Relaxed structures: P63/mmc V2GaC(0001) on F-43m GaAs(111)B

7 cells of V2GaC(0001) on 4 of GaAs(111)B, with [1-540] along [10-1]; the film is strained by +3.7% and +3.7% in the plane and −3.0% along its normal. The learned potential PET-MAD placed the film on the substrate, for up to three pairs of terminations. DFT then relaxed up to 6 Å on each side of the interface, with the rest of the substrate held and the rest of the film rigid, and the same atoms of each slab alone.

The interface (28 As, 14 C, 42 Ga and 28 V atoms), relaxed in r2SCAN+rVV10:
112
Lattice="7.9899 0 0 -3.9949 6.9194 0 0 0 48" pbc="T T F"
As -2.003 5.761 7.076
Ga -2.003 3.704 8.634
Ga -3.782 6.794 8.642
Ga -0.223 6.79 8.644
As 5.984 1.148 9.163
Ga 1.994 3.463 9.517
As 1.994 1.129 9.782
As -0.03 4.619 9.782
As 4.017 4.624 9.785
Ga 5.992 1.155 11.88
Ga 1.997 1.166 12.203
Ga 0.011 4.606 12.203
Ga 3.985 4.607 12.207
As 0 2.307 12.938
As 3.995 2.307 12.938
As -1.998 5.766 12.938
As 1.998 5.766 12.938
Ga 0 2.307 15.384
Ga 3.995 2.307 15.384
Ga -1.998 5.766 15.384
Ga 1.998 5.766 15.384
As 0 0 16.2
As 3.995 0 16.2
As -1.997 3.46 16.2
As 1.997 3.46 16.2
Ga 0 0 18.646
Ga 3.995 0 18.646
Ga -1.997 3.46 18.646
Ga 1.997 3.46 18.646
As 1.998 1.153 19.462
As 5.992 1.153 19.462
As 0 4.613 19.462
As 3.995 4.613 19.462
Ga 1.998 1.153 21.908
Ga 5.992 1.153 21.908
Ga 0 4.613 21.908
Ga 3.995 4.613 21.908
As 0 2.307 22.723
As 3.995 2.307 22.723
As -1.998 5.766 22.723
As 1.998 5.766 22.723
Ga -0.08 2.292 25.142
Ga 2.044 5.708 25.139
Ga -1.955 5.838 25.141
Ga 3.99 2.316 25.291
As 1.873 3.42 25.995
As -1.98 3.585 25.997
As 0.107 6.851 26.001
As 3.999 6.911 26.022
Ga 1.172 3.476 28.386
Ga -1.611 4.178 28.389
Ga 0.366 6.23 28.396
Ga 3.973 6.915 28.497
As 2.442 1.049 28.676
As 5.856 1.645 28.68
As 3.635 4.254 28.686
V -0.004 4.617 30.486
V 4.528 0.687 30.562
V -0.582 1.625 30.616
V 2.312 2.68 30.558
V 5.145 3.58 30.556
V 2.893 5.609 30.615
V -2.302 6.626 30.616
C 6.259 0.331 31.645
C 1.142 1.338 31.65
C 3.991 2.314 31.641
C -1.121 3.297 31.607
C 1.694 4.312 31.61
C 4.573 5.271 31.648
C -0.585 6.25 31.606
V 7.978 0.006 32.716
V 2.841 0.986 32.685
V 5.705 1.984 32.687
V 0.584 2.993 32.667
V 3.414 3.966 32.682
V -1.713 4.915 32.665
V 1.102 5.944 32.66
Ga 4.577 0.664 34.728
Ga -0.559 1.668 34.73
Ga 2.294 2.637 34.729
Ga 5.139 3.625 34.725
Ga -0.001 4.612 34.72
Ga 2.839 5.597 34.726
Ga -2.262 6.577 34.725
V 7.979 0.004 36.764
V 2.843 0.993 36.764
V 5.696 1.981 36.764
V 0.56 2.97 36.764
V 3.414 3.958 36.764
V -1.723 4.947 36.764
V 1.131 5.935 36.764
C 6.267 0.334 37.815
C 1.131 1.322 37.815
C 3.984 2.311 37.815
C -1.152 3.299 37.815
C 1.701 4.287 37.815
C 4.555 5.276 37.815
C -0.581 6.265 37.815
V 4.557 0.662 38.863
V -0.579 1.651 38.863
V 2.275 2.639 38.863
V 5.128 3.628 38.863
V -0.008 4.616 38.863
V 2.845 5.605 38.863
V -2.291 6.593 38.863
Ga 0 0.003 40.89
Ga 2.854 0.991 40.89
Ga 5.707 1.98 40.89
Ga 0.571 2.968 40.89
Ga 3.425 3.957 40.89
Ga -1.712 4.945 40.89
Ga 1.142 5.934 40.89

The strained slab of P63/mmc V2GaC(0001) alone (14 C, 14 Ga and 28 V atoms), relaxed in r2SCAN+rVV10:
56
Lattice="7.9899 0 0 -3.9949 6.9194 0 0 0 24" pbc="T T F"
V 4.566 0.663 6.881
V -0.57 1.651 6.881
V 2.283 2.64 6.881
V 5.137 3.628 6.881
V 0 4.617 6.881
V 2.854 5.605 6.881
V -2.282 6.594 6.881
C 6.274 0.335 7.845
C 1.138 1.324 7.845
C 3.991 2.312 7.845
C -1.145 3.301 7.845
C 1.709 4.289 7.845
C 4.562 5.278 7.845
C -0.574 6.266 7.845
V 7.982 0.008 8.922
V 2.846 0.997 8.922
V 5.7 1.985 8.922
V 0.563 2.974 8.922
V 3.417 3.962 8.922
V -1.72 4.951 8.922
V 1.134 5.939 8.922
Ga 4.574 0.662 10.974
Ga -0.562 1.651 10.974
Ga 2.291 2.639 10.974
Ga 5.145 3.628 10.974
Ga 0.009 4.616 10.974
Ga 2.862 5.605 10.974
Ga -2.274 6.593 10.974
V -0.003 0.006 13.008
V 2.851 0.995 13.008
V 5.704 1.983 13.008
V 0.568 2.972 13.008
V 3.422 3.96 13.008
V -1.715 4.949 13.008
V 1.139 5.937 13.008
C 6.275 0.336 14.059
C 1.139 1.324 14.059
C 3.992 2.313 14.059
C -1.144 3.301 14.059
C 1.709 4.29 14.059
C 4.563 5.278 14.059
C -0.573 6.267 14.059
V 4.565 0.664 15.106
V -0.571 1.653 15.106
V 2.283 2.641 15.106
V 5.136 3.63 15.106
V 0 4.618 15.106
V 2.853 5.607 15.106
V -2.283 6.595 15.106
Ga 0.008 0.005 17.134
Ga 2.862 0.993 17.134
Ga 5.715 1.982 17.134
Ga 0.579 2.97 17.134
Ga 3.433 3.959 17.134
Ga -1.704 4.947 17.134
Ga 1.15 5.936 17.134

The interface (28 As, 14 C, 42 Ga and 28 V atoms), relaxed in r2SCAN+rVV10:
112
Lattice="7.9899 0 0 -3.9949 6.9194 0 0 0 46.08" pbc="T T F"
Ga 3.992 2.481 6.685
Ga -2.154 5.673 6.685
Ga 2.153 5.671 6.681
As -0.003 0.291 6.769
As -1.746 3.308 6.767
As 1.741 3.31 6.765
As 0 6.915 6.828
Ga 0.002 0.004 9.25
Ga -1.991 3.454 9.25
Ga 1.993 3.455 9.247
Ga 0.003 6.918 9.324
As 1.993 1.155 10.114
As 6.001 1.155 10.115
As 0.002 4.604 10.114
As 3.996 4.611 10.104
Ga 1.998 1.153 12.551
Ga 5.992 1.153 12.551
Ga 0 4.613 12.551
Ga 3.995 4.613 12.551
As 0 2.307 13.366
As 3.995 2.307 13.366
As -1.998 5.766 13.366
As 1.998 5.766 13.366
Ga 0 2.307 15.813
Ga 3.995 2.307 15.813
Ga -1.998 5.766 15.813
Ga 1.998 5.766 15.813
As 0 0 16.628
As 3.995 0 16.628
As -1.997 3.46 16.628
As 1.997 3.46 16.628
Ga 0 0 19.075
Ga 3.995 0 19.075
Ga -1.997 3.46 19.075
Ga 1.997 3.46 19.075
As 1.998 1.153 19.89
As 5.992 1.153 19.89
As 0 4.613 19.89
As 3.995 4.613 19.89
Ga 1.998 1.153 22.337
Ga 5.992 1.153 22.337
Ga 0 4.613 22.337
Ga 3.995 4.613 22.337
As 4.026 2.282 23.127
As 1.988 5.825 23.136
As -0.039 2.258 23.16
As -1.986 5.779 23.23
As 1.886 3.498 25.309
Ga 4.082 2.258 25.6
Ga 1.865 6.037 25.619
Ga -0.119 2.179 25.69
Ga -2.01 5.738 25.734
As -1.974 3.433 26.613
As 3.911 0.119 26.891
As 3.989 6.785 26.881
Ga 2.721 4.023 27.406
V 5.332 0.332 29.143
V 0.26 1.315 29.102
V 5.919 3.343 29.123
V -1.469 6.352 29.128
V 3.087 2.287 29.186
V 0.805 4.298 29.165
V 3.682 5.348 29.177
C 6.513 1.677 30.074
C 1.374 2.662 30.139
C -0.931 4.657 30.107
C 1.938 5.632 30.144
C 3.677 0.655 30.2
C 4.233 3.654 30.162
C -3.168 6.666 30.178
V 7.082 0.051 31.208
V 1.952 1.036 31.226
V 4.824 2.002 31.21
V -0.337 2.99 31.184
V 2.522 3.985 31.217
V -2.607 4.99 31.203
V 0.237 5.937 31.227
Ga 5.945 3.337 33.25
Ga 5.363 0.362 33.26
Ga 0.217 1.365 33.257
Ga 3.09 2.354 33.261
Ga 0.791 4.306 33.257
Ga 3.653 5.314 33.257
Ga -1.489 6.296 33.263
V 7.092 0.036 35.293
V 1.956 1.025 35.293
V 4.809 2.013 35.293
V -0.327 3.002 35.293
V 2.527 3.99 35.293
V -2.61 4.979 35.293
V 0.244 5.967 35.293
C 3.668 0.695 36.344
C 6.521 1.684 36.344
C 1.385 2.672 36.344
C 4.239 3.661 36.344
C -0.898 4.649 36.344
C 1.956 5.638 36.344
C -3.181 6.626 36.344
V 5.382 0.367 37.392
V 0.246 1.356 37.392
V 3.099 2.344 37.392
V 5.953 3.333 37.392
V 0.817 4.321 37.392
V 3.67 5.31 37.392
V -1.466 6.298 37.392
Ga 7.099 0.045 39.419
Ga 1.963 1.034 39.419
Ga 4.816 2.022 39.419
Ga -0.32 3.011 39.419
Ga 2.533 3.999 39.419
Ga -2.603 4.988 39.419
Ga 0.251 5.976 39.419
